Relaxed point defects in Pr5Th3N8 (R-3m)

Each is one defect in a periodic cell, named by the atoms that it adds and removes. Nearby atoms may have rearranged, and its site needn't be the most stable one. Unless it was free, the lattice is the bulk crystal's, which may come from another functional.

One N vacancy (N31Pr20Th12), relaxed in r2SCAN:
63
Lattice="0 8.4913 5.9963 7.3537 -4.2457 5.9963 7.3537 4.2457 -5.9963" pbc="T T T"
Pr 7.426 2.176 -3.051
Pr 5.515 5.305 -3
N 1.911 1.083 -1.4
N 9.24 1.097 -1.415
N 12.818 1.088 -1.418
N 3.695 4.172 -1.4
N 7.343 4.243 -1.379
N 11.032 4.187 -1.41
N 5.569 7.461 -1.415
N 9.141 7.459 -1.416
N 7.353 10.552 -1.415
Pr 7.403 -0.029 0.048
Th 11.041 0.005 -0.009
Th 9.193 3.184 -0.001
Th 7.37 6.377 -0.014
Th 5.517 9.552 0.008
Th 3.613 -0.034 0.055
Th 5.512 3.257 0.055
N 3.683 2.12 1.385
N 11.033 2.124 1.39
N 7.33 2.189 1.4
N 5.563 5.253 1.403
N 9.143 5.28 1.415
N 7.362 8.486 1.374
Pr 5.505 7.341 2.946
Pr 3.694 -2.132 3.009
Pr 7.345 -2.128 3.006
Pr 10.975 -2.091 2.96
Pr 1.842 1.082 3.009
Pr 5.516 1.061 3.002
Pr 9.193 1.072 3.006
Pr 3.661 4.233 3.009
Pr 7.37 4.235 3.009
Pr 11.029 4.244 3
Pr 1.84 7.431 2.996
Pr 9.183 7.435 3.001
N 7.352 0.001 4.609
N 5.567 3.212 4.586
N 9.144 3.215 4.578
N 7.347 6.309 4.581
N 3.674 6.379 4.617
N 11.029 6.369 4.605
Th 5.515 -1.06 5.998
Th 9.188 -1.059 5.999
Pr 3.68 2.121 5.999
Th 7.352 2.122 5.998
Pr 11.016 2.131 5.982
Th 1.839 5.289 5.982
Th 5.516 5.306 5.995
Th 9.193 5.296 5.987
N 7.351 -2.059 7.411
N 5.568 1.031 7.41
N 9.135 1.031 7.411
N 7.354 4.243 7.386
N 3.676 4.302 7.411
N 11.032 4.301 7.415
N 1.909 7.416 7.399
N 5.447 7.417 7.397
N 9.242 7.401 7.414
N 12.822 7.401 7.415
Pr 7.35 0.002 8.993
Pr 5.516 3.186 8.996
Pr 7.34 4.254 11.978
